Relaxed structures from a DFT study of HI adsorbed on bare cubic TaN(100), distorted

They can include metastable forms and reference structures, such as a clean host or a free molecule. Learned potentials proposed many of the starting structures, and made any amorphous part.

A slab (HIN48Ta48), relaxed in r2SCAN+rVV10 with the first 32 atoms held:
98
Lattice="12.4087 0 0 0 12.4087 0 0 0 22" pbc="T T F"
N 0 0 5
N 3.102 0 5
N 6.204 0 5
N 9.306 0 5
Ta 1.551 1.551 5
Ta 4.653 1.551 5
Ta 7.755 1.551 5
Ta 10.858 1.551 5
N 0 3.102 5
N 3.102 3.102 5
N 6.204 3.102 5
N 9.306 3.102 5
Ta 1.551 4.653 5
Ta 4.653 4.653 5
Ta 7.755 4.653 5
Ta 10.858 4.653 5
N 0 6.204 5
N 3.102 6.204 5
N 6.204 6.204 5
N 9.306 6.204 5
Ta 1.551 7.755 5
Ta 4.653 7.755 5
Ta 7.755 7.755 5
Ta 10.858 7.755 5
N 0 9.306 5
N 3.102 9.306 5
N 6.204 9.306 5
N 9.306 9.306 5
Ta 1.551 10.858 5
Ta 4.653 10.858 5
Ta 7.755 10.858 5
Ta 10.858 10.858 5
N 4.598 1.37 7.104
N 10.845 1.381 7.145
N 1.6 1.74 7.104
N 7.763 1.719 7.148
Ta 9.443 3.105 7.115
N 1.591 4.465 7.095
N 7.755 4.483 7.142
N 10.85 4.823 7.145
N 4.626 4.853 7.078
Ta 9.163 6.2 7.117
N 4.607 7.565 7.103
N 10.845 7.584 7.144
N 1.604 7.939 7.106
N 7.774 7.931 7.137
Ta 9.451 9.31 7.116
N 1.6 10.667 7.102
N 7.762 10.685 7.145
N 4.605 11.046 7.101
N 10.853 11.029 7.145
Ta 9.165 12.405 7.112
Ta 0.149 -0.001 7.19
Ta 2.883 0 7.16
Ta 3.319 3.118 7.17
Ta 6.049 3.106 7.211
Ta 12.32 3.101 7.231
Ta 0.15 6.206 7.191
Ta 2.891 6.198 7.166
Ta 6.293 6.204 7.237
Ta 3.322 9.305 7.16
Ta 6.057 9.303 7.194
Ta 12.325 9.305 7.227
Ta 6.289 12.407 7.23
Ta 4.779 1.449 9.224
Ta 7.629 1.423 9.246
Ta 1.429 1.633 9.225
Ta 10.983 1.668 9.241
Ta 10.979 4.538 9.242
Ta 1.42 4.58 9.218
Ta 7.63 4.775 9.247
Ta 7.64 7.644 9.237
Ta 4.781 7.673 9.226
Ta 1.428 7.842 9.224
Ta 10.986 7.876 9.242
Ta 10.985 10.743 9.243
Ta 1.433 10.778 9.222
Ta 4.774 10.929 9.222
Ta 7.631 10.968 9.242
N 9.317 3.099 9.347
Ta 4.745 4.698 9.254
N 3.06 6.22 9.347
N 9.299 12.405 9.348
N 3.122 3.087 9.359
N 9.299 6.202 9.352
N 3.137 9.308 9.361
N 9.318 9.31 9.352
N 3.067 12.405 9.362
N 12.377 0.001 9.542
N 6.256 3.085 9.522
N 12.374 6.209 9.54
N 6.239 9.304 9.548
N 0.023 3.106 9.919
N 6.201 6.221 9.912
N 0.023 9.311 9.928
N 6.184 12.398 9.932
I 4.51 4.598 12.276
H 3.313 3.501 12.482

A slab (HIN48Ta48), relaxed in r2SCAN+rVV10 with the first 32 atoms held:
98
Lattice="12.4087 0 0 0 12.4087 0 0 0 22" pbc="T T F"
N 0 0 5
N 3.102 0 5
N 6.204 0 5
N 9.306 0 5
Ta 1.551 1.551 5
Ta 4.653 1.551 5
Ta 7.755 1.551 5
Ta 10.858 1.551 5
N 0 3.102 5
N 3.102 3.102 5
N 6.204 3.102 5
N 9.306 3.102 5
Ta 1.551 4.653 5
Ta 4.653 4.653 5
Ta 7.755 4.653 5
Ta 10.858 4.653 5
N 0 6.204 5
N 3.102 6.204 5
N 6.204 6.204 5
N 9.306 6.204 5
Ta 1.551 7.755 5
Ta 4.653 7.755 5
Ta 7.755 7.755 5
Ta 10.858 7.755 5
N 0 9.306 5
N 3.102 9.306 5
N 6.204 9.306 5
N 9.306 9.306 5
Ta 1.551 10.858 5
Ta 4.653 10.858 5
Ta 7.755 10.858 5
Ta 10.858 10.858 5
N 4.599 1.37 7.104
N 10.845 1.381 7.145
N 1.6 1.74 7.104
N 7.764 1.718 7.147
Ta 9.444 3.106 7.114
N 1.591 4.465 7.095
N 7.756 4.484 7.142
N 10.851 4.824 7.145
N 4.626 4.852 7.079
Ta 9.163 6.2 7.117
N 4.607 7.564 7.103
N 10.844 7.585 7.144
N 1.604 7.94 7.106
N 7.775 7.931 7.137
Ta 9.451 9.311 7.115
N 1.6 10.668 7.102
N 7.761 10.684 7.145
N 4.606 11.046 7.101
N 10.854 11.03 7.144
Ta 9.164 12.403 7.112
Ta 0.149 0 7.191
Ta 2.883 0.001 7.16
Ta 3.319 3.117 7.17
Ta 6.05 3.106 7.212
Ta 12.32 3.101 7.23
Ta 0.15 6.206 7.191
Ta 2.891 6.198 7.167
Ta 6.293 6.204 7.236
Ta 3.323 9.305 7.16
Ta 6.057 9.303 7.194
Ta 12.325 9.306 7.227
Ta 6.29 12.407 7.23
Ta 4.779 1.45 9.223
Ta 7.629 1.424 9.246
Ta 1.43 1.632 9.225
Ta 10.984 1.668 9.241
Ta 10.98 4.539 9.242
Ta 1.42 4.58 9.218
Ta 7.63 4.775 9.247
Ta 7.641 7.645 9.237
Ta 4.78 7.673 9.225
Ta 1.428 7.841 9.224
Ta 10.986 7.876 9.241
Ta 10.986 10.744 9.243
Ta 1.433 10.779 9.222
Ta 4.774 10.93 9.222
Ta 7.631 10.968 9.243
N 9.319 3.1 9.346
Ta 4.745 4.697 9.254
N 3.06 6.22 9.348
N 9.3 12.406 9.348
N 3.124 3.087 9.36
N 9.3 6.202 9.351
N 3.137 9.308 9.36
N 9.319 9.311 9.351
N 3.067 12.405 9.362
N 12.378 0.002 9.544
N 6.257 3.085 9.522
N 12.375 6.208 9.541
N 6.239 9.304 9.546
N 0.024 3.106 9.918
N 6.201 6.222 9.91
N 0.023 9.312 9.927
N 6.184 12.399 9.931
I 4.531 4.61 12.277
H 3.361 3.488 12.505

A slab (HIN48Ta48), relaxed in r2SCAN+rVV10 with the first 32 atoms held:
98
Lattice="12.4087 0 0 0 12.4087 0 0 0 22" pbc="T T F"
N 0 0 5
N 3.102 0 5
N 6.204 0 5
N 9.306 0 5
Ta 1.551 1.551 5
Ta 4.653 1.551 5
Ta 7.755 1.551 5
Ta 10.858 1.551 5
N 0 3.102 5
N 3.102 3.102 5
N 6.204 3.102 5
N 9.306 3.102 5
Ta 1.551 4.653 5
Ta 4.653 4.653 5
Ta 7.755 4.653 5
Ta 10.858 4.653 5
N 0 6.204 5
N 3.102 6.204 5
N 6.204 6.204 5
N 9.306 6.204 5
Ta 1.551 7.755 5
Ta 4.653 7.755 5
Ta 7.755 7.755 5
Ta 10.858 7.755 5
N 0 9.306 5
N 3.102 9.306 5
N 6.204 9.306 5
N 9.306 9.306 5
Ta 1.551 10.858 5
Ta 4.653 10.858 5
Ta 7.755 10.858 5
Ta 10.858 10.858 5
N 4.6 1.376 7.107
N 10.833 1.372 7.139
N 7.768 1.717 7.139
N 1.556 1.757 7.11
Ta 9.449 3.115 7.129
N 1.545 4.452 7.104
N 7.757 4.48 7.145
N 4.609 4.831 7.109
N 10.854 4.839 7.105
Ta 9.15 6.2 7.111
N 4.598 7.56 7.106
N 10.838 7.593 7.135
N 1.609 7.94 7.101
N 7.766 7.929 7.146
Ta 9.45 9.32 7.119
N 1.604 10.677 7.104
N 7.751 10.68 7.144
N 4.601 11.049 7.106
N 10.852 11.032 7.148
Ta 9.151 12.394 7.113
Ta 0.137 0.001 7.209
Ta 2.888 0.018 7.15
Ta 6.284 -0.001 7.228
Ta 3.294 3.106 7.155
Ta 6.055 3.102 7.194
Ta 0.139 6.209 7.214
Ta 2.891 6.184 7.155
Ta 6.288 6.202 7.232
Ta 3.322 9.305 7.157
Ta 6.055 9.302 7.193
Ta 12.326 9.31 7.226
Ta 12.267 3.108 7.267
Ta 7.625 1.434 9.242
Ta 1.466 1.529 9.208
Ta 4.772 1.475 9.222
Ta 10.959 1.629 9.223
Ta 1.475 4.674 9.206
Ta 4.76 4.729 9.222
Ta 7.619 7.643 9.244
Ta 4.758 7.674 9.223
Ta 1.431 7.833 9.222
Ta 10.982 7.877 9.24
Ta 10.977 10.748 9.246
Ta 1.428 10.789 9.225
Ta 4.761 10.942 9.225
Ta 7.622 10.97 9.243
N 3.134 3.101 9.347
N 9.281 3.072 9.329
Ta 10.925 4.546 9.254
Ta 7.609 4.773 9.257
N 9.286 6.213 9.33
N 3.06 6.22 9.406
N 3.129 9.309 9.356
N 9.309 9.307 9.35
N 3.065 12.396 9.398
N 9.292 12.402 9.354
N 6.224 3.102 9.541
N 12.372 6.217 9.547
N 6.225 9.307 9.543
N 12.367 12.4 9.595
N 0.094 3.092 9.675
N 6.172 6.206 9.923
N 0.024 9.308 9.918
N 6.177 12.406 9.922
I 10.508 4.561 12.229
H 12.096 4.475 12.663

A slab (HIN48Ta48), relaxed in r2SCAN+rVV10 with the first 32 atoms held:
98
Lattice="12.4087 0 0 0 12.4087 0 0 0 22" pbc="T T F"
N 0 0 5
N 3.102 0 5
N 6.204 0 5
N 9.306 0 5
Ta 1.551 1.551 5
Ta 4.653 1.551 5
Ta 7.755 1.551 5
Ta 10.858 1.551 5
N 0 3.102 5
N 3.102 3.102 5
N 6.204 3.102 5
N 9.306 3.102 5
Ta 1.551 4.653 5
Ta 4.653 4.653 5
Ta 7.755 4.653 5
Ta 10.858 4.653 5
N 0 6.204 5
N 3.102 6.204 5
N 6.204 6.204 5
N 9.306 6.204 5
Ta 1.551 7.755 5
Ta 4.653 7.755 5
Ta 7.755 7.755 5
Ta 10.858 7.755 5
N 0 9.306 5
N 3.102 9.306 5
N 6.204 9.306 5
N 9.306 9.306 5
Ta 1.551 10.858 5
Ta 4.653 10.858 5
Ta 7.755 10.858 5
Ta 10.858 10.858 5
N 4.671 7.56 7.037
N 4.59 1.366 7.107
N 10.847 1.387 7.14
N 1.593 1.748 7.099
N 7.77 1.717 7.143
Ta 3.326 3.129 7.146
Ta 9.455 3.109 7.113
N 1.6 4.481 7.105
N 7.757 4.48 7.128
N 10.853 4.83 7.148
N 4.663 4.856 7.087
Ta 9.168 6.206 7.123
N 10.852 7.585 7.144
N 1.593 7.935 7.106
N 7.759 7.934 7.124
Ta 9.455 9.31 7.114
N 1.593 10.666 7.101
N 7.763 10.693 7.142
N 4.59 11.045 7.104
N 10.853 11.029 7.139
Ta 9.162 12.407 7.112
Ta 0.147 0.003 7.189
Ta 2.869 0.002 7.159
Ta 6.283 0.005 7.226
Ta 6.044 3.104 7.219
Ta 12.326 3.114 7.233
Ta 0.16 6.206 7.198
Ta 2.933 6.213 7.167
Ta 3.323 9.28 7.167
Ta 6.042 9.304 7.22
Ta 12.324 9.304 7.229
Ta 6.314 6.21 7.306
Ta 7.637 1.428 9.241
Ta 4.778 1.481 9.233
Ta 1.438 1.629 9.216
Ta 10.984 1.668 9.234
Ta 10.985 4.547 9.244
Ta 1.436 4.595 9.229
Ta 7.671 4.749 9.221
Ta 7.673 7.664 9.218
Ta 1.422 7.834 9.226
Ta 10.979 7.87 9.242
Ta 10.977 10.749 9.236
Ta 1.436 10.777 9.22
Ta 4.775 10.94 9.224
Ta 7.631 10.962 9.238
N 3.07 0.004 9.348
N 3.101 3.057 9.309
Ta 4.721 4.61 9.348
N 3.056 6.215 9.325
N 9.305 12.406 9.349
N 9.325 3.102 9.354
N 9.318 6.21 9.372
Ta 4.686 7.785 9.381
N 3.099 9.35 9.372
N 9.314 9.312 9.358
N 12.371 0 9.539
N 6.292 3.074 9.501
N 12.379 6.211 9.549
N 6.263 9.325 9.529
N 6.143 6.213 9.609
N 0.029 3.104 9.892
N 0.016 9.315 9.913
N 6.189 12.406 9.921
H 4.609 7.92 11.149
I 4.448 4.303 12.119

A slab (HIN48Ta48), relaxed in r2SCAN+rVV10 with the first 32 atoms held:
98
Lattice="12.4087 0 0 0 12.4087 0 0 0 22" pbc="T T F"
N 0 0 5
N 3.102 0 5
N 6.204 0 5
N 9.306 0 5
Ta 1.551 1.551 5
Ta 4.653 1.551 5
Ta 7.755 1.551 5
Ta 10.858 1.551 5
N 0 3.102 5
N 3.102 3.102 5
N 6.204 3.102 5
N 9.306 3.102 5
Ta 1.551 4.653 5
Ta 4.653 4.653 5
Ta 7.755 4.653 5
Ta 10.858 4.653 5
N 0 6.204 5
N 3.102 6.204 5
N 6.204 6.204 5
N 9.306 6.204 5
Ta 1.551 7.755 5
Ta 4.653 7.755 5
Ta 7.755 7.755 5
Ta 10.858 7.755 5
N 0 9.306 5
N 3.102 9.306 5
N 6.204 9.306 5
N 9.306 9.306 5
Ta 1.551 10.858 5
Ta 4.653 10.858 5
Ta 7.755 10.858 5
Ta 10.858 10.858 5
Ta 2.886 0.011 7.141
N 4.599 1.371 7.111
N 10.828 1.39 7.135
N 7.762 1.709 7.135
N 1.558 1.757 7.11
Ta 3.293 3.114 7.143
Ta 9.445 3.139 7.134
N 1.557 4.455 7.11
N 7.734 4.471 7.099
N 10.88 4.814 7.055
N 4.644 4.854 7.107
Ta 2.905 6.19 7.14
Ta 9.168 6.158 7.133
N 4.649 7.542 7.102
N 10.84 7.594 7.132
N 1.591 7.93 7.114
N 7.79 7.914 7.136
Ta 3.307 9.287 7.143
Ta 9.462 9.33 7.115
N 1.598 10.672 7.108
N 7.748 10.675 7.148
N 4.599 11.034 7.107
N 10.86 11.044 7.147
Ta 9.147 12.388 7.115
Ta 0.137 0.006 7.209
Ta 6.053 3.107 7.209
Ta 0.136 6.189 7.219
Ta 6.067 9.294 7.22
Ta 12.32 9.313 7.228
Ta 6.285 12.401 7.23
Ta 12.263 3.124 7.299
Ta 6.357 6.179 7.282
Ta 4.768 1.449 9.221
Ta 7.634 1.422 9.24
Ta 1.475 1.548 9.206
Ta 10.955 1.645 9.227
Ta 4.737 4.613 9.205
Ta 1.463 4.685 9.206
Ta 7.66 7.644 9.232
Ta 1.423 7.842 9.221
Ta 4.695 7.808 9.194
Ta 10.972 7.887 9.237
Ta 1.44 10.797 9.226
Ta 10.972 10.77 9.243
Ta 4.763 10.923 9.226
Ta 7.632 10.949 9.248
N 9.282 3.073 9.331
N 9.336 6.231 9.324
N 3.136 3.084 9.369
Ta 10.927 4.573 9.407
Ta 7.665 4.749 9.371
N 3.054 6.222 9.363
N 3.119 9.329 9.406
N 9.311 9.317 9.359
N 3.069 12.396 9.389
N 9.3 12.398 9.36
N 6.223 3.059 9.492
N 12.375 6.239 9.532
N 12.374 0.002 9.586
N 6.062 6.241 9.579
N 6.239 9.3 9.586
N 0.098 3.088 9.655
N 0.018 9.327 9.902
N 6.181 12.392 9.912
H 10.904 4.481 11.178
I 7.622 4.87 12.163

A slab (HIN48Ta48), relaxed in r2SCAN+rVV10 with the first 32 atoms held:
98
Lattice="12.4087 0 0 0 12.4087 0 0 0 22" pbc="T T F"
N 0 0 5
N 3.102 0 5
N 6.204 0 5
N 9.306 0 5
Ta 1.551 1.551 5
Ta 4.653 1.551 5
Ta 7.755 1.551 5
Ta 10.858 1.551 5
N 0 3.102 5
N 3.102 3.102 5
N 6.204 3.102 5
N 9.306 3.102 5
Ta 1.551 4.653 5
Ta 4.653 4.653 5
Ta 7.755 4.653 5
Ta 10.858 4.653 5
N 0 6.204 5
N 3.102 6.204 5
N 6.204 6.204 5
N 9.306 6.204 5
Ta 1.551 7.755 5
Ta 4.653 7.755 5
Ta 7.755 7.755 5
Ta 10.858 7.755 5
N 0 9.306 5
N 3.102 9.306 5
N 6.204 9.306 5
N 9.306 9.306 5
Ta 1.551 10.858 5
Ta 4.653 10.858 5
Ta 7.755 10.858 5
Ta 10.858 10.858 5
N 7.721 4.458 7.031
Ta 2.97 0.011 7.127
N 4.658 1.383 7.123
N 10.81 1.389 7.112
N 1.552 1.72 7.119
N 7.741 1.76 7.088
Ta 3.255 3.102 7.101
N 1.552 4.488 7.114
N 4.643 4.836 7.122
N 10.827 4.836 7.099
Ta 2.958 6.204 7.123
N 4.644 7.596 7.144
N 10.817 7.567 7.102
N 1.573 7.938 7.146
N 7.826 7.937 7.103
Ta 3.262 9.321 7.117
N 1.568 10.695 7.148
N 7.826 10.674 7.108
N 10.818 11.054 7.106
Ta 0.088 0.004 7.232
Ta 6.348 0.007 7.232
Ta 9.11 0.024 7.154
Ta 9.47 3.126 7.166
Ta 12.253 3.103 7.189
Ta 0.095 6.214 7.221
Ta 6.355 6.192 7.235
Ta 9.093 6.17 7.174
Ta 6.129 9.312 7.218
Ta 9.543 9.311 7.156
Ta 12.277 9.312 7.181
N 4.656 11.036 7.153
Ta 6.036 3.129 7.309
Ta 1.435 1.446 9.225
Ta 7.733 1.446 9.194
Ta 10.981 1.48 9.223
N 3.011 3.11 9.232
Ta 10.994 4.736 9.217
Ta 1.44 4.775 9.221
Ta 1.427 7.66 9.24
Ta 10.974 7.672 9.219
Ta 7.642 7.833 9.222
Ta 4.785 7.859 9.242
Ta 7.646 10.771 9.228
Ta 10.968 10.949 9.225
Ta 1.425 10.973 9.243
Ta 4.735 1.712 9.335
N 9.375 3.096 9.341
Ta 4.742 4.476 9.344
N 3.114 9.31 9.349
N 9.343 9.307 9.35
Ta 4.785 10.741 9.253
Ta 7.76 4.702 9.378
N 3.081 6.218 9.351
N 9.326 6.259 9.389
N 3.083 12.406 9.359
N 9.29 12.37 9.44
N 0.021 3.103 9.525
N 6.419 3.079 9.501
N 6.15 6.2 9.524
N 0.029 9.318 9.543
N 6.166 12.407 9.566
N 12.397 0.004 9.909
N 12.402 6.217 9.911
N 6.236 9.303 9.92
H 7.851 4.82 11.148
I 4.521 3.05 11.982

A slab (HIN48Ta48), relaxed in rev-vdW-DF2 with the first 32 atoms held:
98
Lattice="12.4534 0 0 0 12.4534 0 0 0 22.0792" pbc="T T F"
N 0 0 5.018
N 3.113 0 5.018
N 6.226 0 5.018
N 9.339 0 5.018
Ta 1.557 1.557 5.018
Ta 4.67 1.557 5.018
Ta 7.783 1.557 5.018
Ta 10.897 1.557 5.018
N 0 3.113 5.018
N 3.113 3.113 5.018
N 6.226 3.113 5.018
N 9.339 3.113 5.018
Ta 1.557 4.67 5.018
Ta 4.67 4.67 5.018
Ta 7.783 4.67 5.018
Ta 10.897 4.67 5.018
N 0 6.226 5.018
N 3.113 6.226 5.018
N 6.226 6.226 5.018
N 9.339 6.226 5.018
Ta 1.557 7.783 5.018
Ta 4.67 7.783 5.018
Ta 7.783 7.783 5.018
Ta 10.897 7.783 5.018
N 0 9.339 5.018
N 3.113 9.339 5.018
N 6.226 9.339 5.018
N 9.339 9.339 5.018
Ta 1.557 10.897 5.018
Ta 4.67 10.897 5.018
Ta 7.783 10.897 5.018
Ta 10.897 10.897 5.018
N 4.682 1.409 7.08
N 7.787 1.744 7.15
N 4.665 4.83 7.133
Ta 2.978 0.025 7.172
Ta 9.158 0 7.165
N 10.872 1.378 7.153
N 1.552 1.732 7.156
Ta 3.275 3.111 7.188
Ta 9.506 3.114 7.172
N 1.553 4.495 7.159
N 7.787 4.485 7.15
N 10.873 4.85 7.154
Ta 2.958 6.211 7.153
Ta 6.35 6.213 7.233
Ta 9.157 6.226 7.168
N 4.654 7.608 7.157
N 10.873 7.605 7.152
N 1.571 7.951 7.166
N 7.797 7.963 7.15
Ta 3.262 9.345 7.16
Ta 9.508 9.34 7.18
Ta 12.332 9.342 7.249
N 1.575 10.738 7.165
N 7.796 10.718 7.157
N 4.661 11.075 7.166
N 10.873 11.075 7.153
Ta 0.107 0.001 7.256
Ta 6.347 0.021 7.255
Ta 6.074 3.115 7.315
Ta 12.32 3.115 7.253
Ta 0.105 6.226 7.258
Ta 6.11 9.341 7.264
Ta 1.461 1.508 9.264
Ta 7.716 1.545 9.256
Ta 10.97 1.575 9.265
Ta 1.468 4.725 9.267
Ta 7.708 4.662 9.254
Ta 10.974 4.654 9.266
N 3.092 6.257 9.347
Ta 1.459 7.733 9.267
Ta 7.715 7.82 9.257
Ta 10.975 7.806 9.263
Ta 4.76 7.871 9.271
Ta 4.757 10.809 9.275
Ta 7.707 10.877 9.264
Ta 10.972 10.879 9.265
Ta 1.47 10.956 9.269
Ta 4.704 1.592 9.434
N 3.056 3.11 9.393
N 9.363 3.115 9.447
Ta 4.721 4.615 9.406
N 9.313 6.232 9.416
N 3.107 9.339 9.427
N 3.1 12.437 9.41
N 9.317 12.45 9.427
N 6.222 6.254 9.519
N 9.364 9.344 9.469
N 6.284 3.097 9.638
N 6.203 12.432 9.579
N 0.024 3.114 9.664
N 12.402 6.231 9.712
N 0.032 9.347 9.664
N 12.403 12.451 9.713
N 6.268 9.343 9.764
H 4.622 1.608 11.216
I 4.459 4.91 12.171

A slab (HIN48Ta48), relaxed in vdW-DF2 with the first 32 atoms held:
98
Lattice="12.7711 0 0 0 12.7711 0 0 0 22.6424" pbc="T T F"
N 0 0 5.146
N 3.193 0 5.146
N 6.385 0 5.146
N 9.578 0 5.146
Ta 1.596 1.596 5.146
Ta 4.789 1.596 5.146
Ta 7.981 1.596 5.146
Ta 11.175 1.596 5.146
N 0 3.193 5.146
N 3.193 3.193 5.146
N 6.385 3.193 5.146
N 9.578 3.193 5.146
Ta 1.596 4.789 5.146
Ta 4.789 4.789 5.146
Ta 7.981 4.789 5.146
Ta 11.175 4.789 5.146
N 0 6.385 5.146
N 3.193 6.385 5.146
N 6.385 6.385 5.146
N 9.578 6.385 5.146
Ta 1.596 7.981 5.146
Ta 4.789 7.981 5.146
Ta 7.981 7.981 5.146
Ta 11.175 7.981 5.146
N 0 9.578 5.146
N 3.193 9.578 5.146
N 6.385 9.578 5.146
N 9.578 9.578 5.146
Ta 1.596 11.175 5.146
Ta 4.789 11.175 5.146
Ta 7.981 11.175 5.146
Ta 11.175 11.175 5.146
N 4.728 1.397 7.327
N 1.66 1.805 7.325
Ta 9.649 3.32 7.332
N 1.647 4.623 7.323
N 4.745 4.972 7.306
Ta 9.502 6.258 7.332
N 4.723 7.778 7.326
N 8.044 8.09 7.348
N 1.657 8.19 7.327
Ta 9.656 9.71 7.331
N 1.648 11.009 7.329
N 4.739 11.344 7.327
Ta 9.507 12.642 7.332
Ta 0.185 0.033 7.405
Ta 2.953 0.016 7.377
N 11.123 1.497 7.355
N 8.032 1.693 7.358
Ta 3.434 3.188 7.384
Ta 6.2 3.168 7.424
N 7.891 4.628 7.384
N 11.261 4.951 7.384
Ta 0.181 6.418 7.405
Ta 2.95 6.401 7.382
N 11.12 7.883 7.354
Ta 6.203 9.545 7.405
Ta 3.434 9.568 7.378
N 7.893 11.011 7.383
N 11.27 11.34 7.385
Ta 12.721 3.209 7.508
Ta 6.433 6.369 7.505
Ta 12.722 9.597 7.509
Ta 6.438 12.752 7.51
Ta 4.947 1.44 9.546
Ta 7.843 1.429 9.547
Ta 1.446 1.734 9.55
Ta 11.319 1.756 9.542
Ta 1.434 4.698 9.545
Ta 7.844 7.823 9.535
Ta 1.446 8.118 9.548
Ta 11.32 8.148 9.543
Ta 4.935 11.259 9.548
N 3.195 3.2 9.591
N 9.61 3.189 9.598
Ta 11.31 4.656 9.571
Ta 4.908 4.849 9.557
Ta 7.827 4.928 9.577
N 3.177 6.394 9.582
N 9.542 6.376 9.602
Ta 4.951 7.831 9.551
N 3.2 9.588 9.586
N 9.612 9.585 9.603
Ta 11.319 11.048 9.573
Ta 1.453 11.081 9.55
Ta 7.843 11.301 9.571
N 3.184 12.766 9.591
N 9.554 12.763 9.604
N 12.739 0.025 9.792
N 6.44 3.154 9.782
N 12.729 6.41 9.788
N 6.422 9.553 9.789
N 0.015 3.209 10.296
N 6.39 6.391 10.316
N 0.018 9.595 10.296
N 6.373 12.747 10.299
I 4.714 4.777 12.803
H 3.559 3.662 13.199

A slab (HIN48Ta48), relaxed in RPBE with the first 32 atoms held:
98
Lattice="12.5552 0 0 0 12.5552 0 0 0 22.2596" pbc="T T F"
N 0 0 5.059
N 3.139 0 5.059
N 6.277 0 5.059
N 9.416 0 5.059
Ta 1.569 1.569 5.059
Ta 4.708 1.569 5.059
Ta 7.846 1.569 5.059
Ta 10.986 1.569 5.059
N 0 3.139 5.059
N 3.139 3.139 5.059
N 6.277 3.139 5.059
N 9.416 3.139 5.059
Ta 1.569 4.708 5.059
Ta 4.708 4.708 5.059
Ta 7.846 4.708 5.059
Ta 10.986 4.708 5.059
N 0 6.277 5.059
N 3.139 6.277 5.059
N 6.277 6.277 5.059
N 9.416 6.277 5.059
Ta 1.569 7.846 5.059
Ta 4.708 7.846 5.059
Ta 7.846 7.846 5.059
Ta 10.986 7.846 5.059
N 0 9.416 5.059
N 3.139 9.416 5.059
N 6.277 9.416 5.059
N 9.416 9.416 5.059
Ta 1.569 10.986 5.059
Ta 4.708 10.986 5.059
Ta 7.846 10.986 5.059
Ta 10.986 10.986 5.059
Ta 9.278 0 7.209
N 4.667 1.386 7.192
N 10.973 1.398 7.228
N 7.859 1.741 7.228
N 1.61 1.752 7.191
Ta 9.555 3.138 7.209
N 1.611 4.524 7.192
N 7.859 4.537 7.228
N 4.662 4.889 7.191
N 10.973 4.879 7.227
Ta 9.277 6.277 7.209
N 4.662 7.665 7.191
N 10.973 7.675 7.227
N 1.611 8.031 7.191
N 7.859 8.018 7.228
Ta 9.555 9.416 7.209
N 1.61 10.803 7.191
N 7.859 10.814 7.227
N 4.667 11.169 7.192
N 10.973 11.157 7.227
Ta 0.136 0 7.279
Ta 2.936 0 7.251
Ta 6.364 0 7.294
Ta 3.342 3.136 7.251
Ta 6.141 3.139 7.278
Ta 12.468 3.138 7.294
Ta 0.135 6.277 7.279
Ta 2.933 6.277 7.251
Ta 6.36 6.277 7.292
Ta 3.342 9.418 7.251
Ta 6.141 9.416 7.278
Ta 12.468 9.416 7.294
Ta 4.819 1.495 9.33
Ta 7.718 1.455 9.345
Ta 1.458 1.641 9.33
Ta 11.114 1.682 9.345
Ta 1.458 4.635 9.33
Ta 11.114 4.594 9.345
Ta 4.821 4.787 9.331
Ta 7.715 4.824 9.346
Ta 7.715 7.731 9.346
Ta 4.821 7.767 9.331
Ta 1.458 7.92 9.33
Ta 11.114 7.96 9.345
Ta 1.458 10.913 9.33
Ta 11.114 10.872 9.345
Ta 4.819 11.059 9.33
Ta 7.718 11.099 9.345
N 3.1 0 9.502
N 9.396 0 9.476
N 3.176 3.139 9.496
N 9.436 3.139 9.475
N 3.1 6.277 9.501
N 9.395 6.277 9.475
N 3.176 9.415 9.496
N 9.436 9.416 9.475
N 12.53 0 9.669
N 6.301 3.139 9.664
N 12.529 6.277 9.668
N 6.301 9.416 9.664
N 6.248 0 10.01
N 0.029 3.139 10.008
N 6.25 6.277 10.036
N 0.029 9.416 10.008
I 5.895 6.184 13.796
H 5.66 6.132 15.413
